Relaxed structures from a DFT study of interstitial F in amorphous InGaZnO4 of low density (5.53 g/cm³)

They can include metastable forms and reference structures, such as a clean host or a free molecule. Learned potentials proposed many of the starting structures, and made any amorphous part.

A periodic cell (FGa24In24O96Zn24, charge -1), relaxed in r2SCAN:
169
Lattice="13.1425 0 0 0 13.1425 0 0 0 13.1425" pbc="T T T"
Zn 5.29 4.372 0.02
O 3.709 0.069 0.092
Zn 9.963 7.167 0.177
Zn 7.52 2.081 0.275
O 5.394 10.722 0.307
O 11.294 1.053 0.416
O 11.838 7.44 0.379
O 3.502 5.112 0.554
O 11.193 4.245 0.833
Ga 6.594 12.075 0.877
Ga 8.355 9.59 1.014
In 11.77 9.834 1.142
O 4.04 7.886 1.222
O 7.002 8.33 1.242
Zn 2.321 3.62 1.255
O 6.127 5.548 1.258
In 12.699 5.624 1.254
Ga 2.185 8.395 1.291
O 2.783 10.183 1.306
O 0.947 13.057 1.304
Ga 5.35 9.209 1.46
O 8.05 11.269 1.497
Ga 12.332 0.345 1.72
O 9.111 6.325 1.739
O 9.968 9.091 1.753
Zn 3.937 0.632 1.924
In 9.309 4.204 1.934
Ga 4.479 6.178 1.878
O 8.201 2.282 2.095
O 3.642 2.479 2.186
O 0.388 9.412 2.22
O 11.81 11.735 2.166
O 5.894 0.025 2.259
Ga 7.253 6.62 2.349
In 1.565 11.383 2.403
O 0.928 4.308 2.476
O 1.542 7.082 2.617
O 11.953 6.761 3.024
O 12.32 1.567 3.114
O 5.592 9.916 3.147
O 3.629 5.173 3.314
In 10.034 7.741 3.286
F 7.678 4.927 3.397
O 5.478 6.968 3.365
O 3.338 12.496 3.371
In 6.986 1.55 3.534
Ga 0.15 8.019 3.463
Ga 3.917 3.356 3.733
O 10.416 3.962 3.7
Ga 1.645 5.466 3.849
O 7.998 7.648 3.804
In 5.31 11.791 3.88
In 10.518 1.946 4.146
O 11.131 9.475 4.223
O 0.794 11.758 4.249
In 0.245 2.931 4.252
In 11.898 11.381 4.295
O 5.551 2.907 4.425
Zn 6.293 8.605 4.434
Zn 11.453 5.386 4.532
Ga 4.222 6.521 4.738
O 2.347 3.362 4.759
O 0.108 4.898 4.932
O 10.862 13.067 4.915
O 6.185 0.247 4.96
O 8.648 1.573 5.008
O 2.439 6.443 5.211
In 2.323 12.904 5.191
O 10.354 6.852 5.285
O 0.251 8.228 5.271
Zn 8.389 6.608 5.473
O 4.596 8.203 5.543
O 0.944 1.261 5.827
Zn 6.272 4.217 5.752
O 5.309 10.903 5.793
O 11.709 2.474 5.865
Zn 9.155 12.925 5.88
In 11.477 8.524 6.021
O 8.03 11.452 5.963
O 3.641 1.304 6.057
O 5.06 5.585 6.091
Ga 5.459 1.413 6.216
O 8.065 4.912 6.341
O 7.346 8.098 6.314
Ga 2.3 2.497 6.415
Zn 8.477 2.879 6.414
Zn 1.513 7.412 6.545
In 3.746 9.79 6.566
In 12.151 0.483 6.67
O 12.35 11.44 6.652
O 2.663 11.559 6.655
O 6.58 2.657 6.947
Zn 8.12 9.737 6.91
Ga 6.474 11.811 6.879
In 5.709 7.201 7.237
O 9.971 9.429 7.313
Zn 0.962 10.886 7.363
O 1.943 9.132 7.51
O 5.635 0.119 7.62
Zn 11.616 3.318 7.59
O 10.112 13.047 7.653
O 9.587 3.167 7.999
O 2.176 3.297 7.985
O 11.952 8.006 7.979
Zn 10.847 11.199 8.01
O 4.653 8.695 8.253
O 6.996 10.712 8.32
In 8.214 4.994 8.434
O 1.46 6.701 8.412
O 12.176 1.476 8.566
O 12.419 4.666 8.603
Zn 1.236 4.81 8.747
Ga 10.227 8.112 8.658
O 6.579 6.242 8.834
O 9.836 6.29 8.838
O 1.108 11.842 9.046
In 9.672 1.38 9.102
Ga 0.087 7.631 9.193
Ga 5.918 0.864 9.259
O 5.013 2.506 9.53
In 2.79 8.642 9.459
O 7.68 0.778 9.701
Zn 3.059 2.75 9.656
In 5.729 9.904 9.656
O 11.411 10.669 9.738
Ga 11.279 5.451 9.789
In 2.933 12.309 9.901
O 9.369 8.888 10.042
Ga 0.068 1.221 10.054
O 3.815 10.402 10.14
O 7.704 3.98 10.225
O 1.97 1.177 10.274
O 0.831 8.941 10.27
Zn 5.481 6.7 10.409
O 4.843 13.045 10.426
O 2.152 4.336 10.533
O 12.194 6.876 10.513
O 3.621 7.194 10.618
Ga 5.963 3.569 10.667
In 0.149 10.966 10.713
O 6.445 8.404 10.867
O 10.433 4.366 10.956
O 9.972 1.36 11.139
O 12.702 2.694 11.12
Ga 8.173 8.096 11.237
Ga 10.293 10.171 11.189
O 5.196 5.059 11.332
O 12.853 13.031 11.33
Zn 8.322 13.133 11.352
Ga 8.74 4.702 11.582
O 9.61 11.783 11.721
Ga 0.965 3.627 11.781
O 2.019 11.641 11.775
O 8.691 6.486 11.92
In 2.627 6.087 12.021
Zn 12.984 7.942 12.037
Zn 11.031 13.022 12.037
Zn 5.104 0.825 12.143
O 11.969 9.986 12.222
O 5.867 2.653 12.371
In 10.965 2.846 12.421
In 1.648 0.46 12.549
O 9.084 9.13 12.483
O 0.746 5.191 12.702
O 6.981 0.248 12.751
O 1.618 7.815 12.811
O 1.787 2.479 12.941
Zn 3.558 11.16 12.895
O 8.752 3.549 13.003

A periodic cell (FGa24In24O96Zn24, charge -1), relaxed in HSE06:
169
Lattice="13.1425 0 0 0 13.1425 0 0 0 13.1425" pbc="T T T"
O 3.696 0.068 0.112
Zn 9.961 7.145 0.177
Zn 7.509 2.09 0.281
O 11.834 7.322 0.328
O 5.392 10.726 0.344
O 11.312 1.068 0.398
O 3.517 5.128 0.535
O 11.19 4.189 0.844
Ga 6.6 12.076 0.904
Ga 8.368 9.585 1.012
Zn 2.321 3.636 1.232
In 12.671 5.584 1.218
O 4.089 7.887 1.208
In 11.713 9.996 1.16
O 6.141 5.541 1.265
O 7.023 8.328 1.252
Ga 2.253 8.357 1.258
O 2.738 10.156 1.328
O 0.891 12.995 1.29
Ga 5.387 9.21 1.479
O 8.059 11.26 1.493
Ga 12.312 0.386 1.74
O 9.12 6.304 1.746
O 9.992 9.073 1.722
Zn 3.941 0.636 1.943
In 9.315 4.187 1.931
Ga 4.501 6.174 1.875
O 8.165 2.305 2.099
O 3.615 2.481 2.19
O 11.677 11.828 2.207
O 5.893 0.021 2.277
Ga 7.273 6.609 2.35
O 0.254 9.516 2.272
O 0.936 4.366 2.447
In 1.546 11.367 2.421
O 1.571 7.184 2.625
O 11.96 6.787 3.005
O 12.327 1.616 3.122
O 5.616 9.934 3.156
O 3.619 5.185 3.303
In 10.044 7.761 3.281
F 7.677 4.932 3.412
O 5.48 6.966 3.364
Ga 0.134 8.064 3.431
O 3.33 12.479 3.376
In 6.987 1.568 3.55
Ga 3.907 3.369 3.723
O 10.407 3.96 3.7
Ga 1.637 5.516 3.812
O 8.016 7.644 3.79
In 5.303 11.797 3.896
In 10.542 1.968 4.191
O 0.751 11.809 4.228
In 0.264 2.951 4.266
O 11.027 9.528 4.282
In 11.873 11.391 4.307
O 5.536 2.916 4.409
Zn 6.308 8.6 4.425
Zn 11.46 5.399 4.493
Ga 4.215 6.538 4.731
O 2.349 3.34 4.758
O 6.189 0.255 4.949
O 0.12 4.918 4.893
O 10.88 13.091 4.944
O 8.66 1.588 5.009
O 2.431 6.473 5.18
O 0.215 8.253 5.246
In 2.305 12.902 5.177
O 10.357 6.856 5.266
Zn 8.398 6.596 5.46
O 4.602 8.214 5.533
O 0.955 1.256 5.828
Zn 6.233 4.213 5.774
O 5.297 10.921 5.805
O 11.745 2.488 5.876
Zn 9.165 12.933 5.892
In 11.454 8.519 6.018
O 8.032 11.464 5.984
O 3.642 1.274 6.06
O 5.044 5.604 6.086
Ga 5.456 1.387 6.219
O 7.349 8.097 6.296
Ga 2.314 2.477 6.411
Zn 8.457 2.89 6.421
O 8.044 4.914 6.361
Zn 1.486 7.424 6.521
In 3.75 9.78 6.559
O 2.642 11.517 6.582
In 12.169 0.488 6.673
O 12.361 11.465 6.673
O 6.559 2.647 6.931
Zn 8.138 9.734 6.903
Ga 6.477 11.791 6.895
In 5.719 7.205 7.216
O 9.977 9.423 7.337
Zn 0.975 10.882 7.369
O 1.959 9.121 7.508
O 5.656 0.111 7.627
Zn 11.611 3.282 7.634
O 10.114 13.055 7.676
O 9.577 3.143 8.008
O 2.203 3.297 7.967
O 11.961 8.013 7.969
Zn 10.867 11.205 8.027
O 4.654 8.675 8.238
O 6.987 10.687 8.324
In 8.218 5.017 8.438
O 1.444 6.694 8.387
O 12.227 1.458 8.553
O 12.422 4.652 8.617
Zn 1.244 4.802 8.731
Ga 10.25 8.11 8.672
O 6.579 6.25 8.809
O 9.847 6.288 8.837
In 9.622 1.365 9.105
O 1.147 11.809 9.066
Ga 0.095 7.633 9.183
Ga 5.909 0.846 9.271
In 2.793 8.637 9.448
O 5.027 2.493 9.535
Zn 3.065 2.737 9.64
In 5.725 9.868 9.638
O 7.665 0.757 9.726
Ga 11.291 5.452 9.793
O 11.427 10.659 9.758
In 2.939 12.292 9.946
Ga 0.086 1.206 10.054
O 9.395 8.872 10.061
O 3.825 10.389 10.103
O 7.713 3.996 10.216
O 1.979 1.164 10.28
O 0.842 8.936 10.265
Zn 5.473 6.696 10.386
O 4.832 13.045 10.44
O 2.154 4.315 10.528
O 12.199 6.885 10.494
O 3.603 7.175 10.597
Ga 5.98 3.557 10.662
In 0.162 10.95 10.714
O 6.455 8.396 10.852
O 10.446 4.38 10.97
O 9.972 1.356 11.122
O 12.705 2.672 11.119
Ga 8.178 8.095 11.238
Ga 10.301 10.166 11.199
O 5.217 5.051 11.309
O 12.872 13.011 11.321
Zn 8.323 13.114 11.377
Ga 8.749 4.701 11.581
O 9.633 11.781 11.725
Ga 0.975 3.594 11.77
O 2.027 11.63 11.796
O 8.68 6.482 11.916
In 2.618 6.064 11.998
Zn 11.048 13.035 12.021
Zn 12.977 7.935 12.056
Zn 5.102 0.818 12.16
O 11.969 9.983 12.253
O 5.868 2.654 12.365
In 10.963 2.839 12.405
O 9.07 9.141 12.477
In 1.634 0.438 12.568
O 0.77 5.149 12.701
O 6.978 0.241 12.771
O 1.632 7.788 12.804
O 1.77 2.45 12.948
O 8.753 3.547 12.995
Zn 3.551 11.165 12.954
Zn 5.304 4.396 13.139
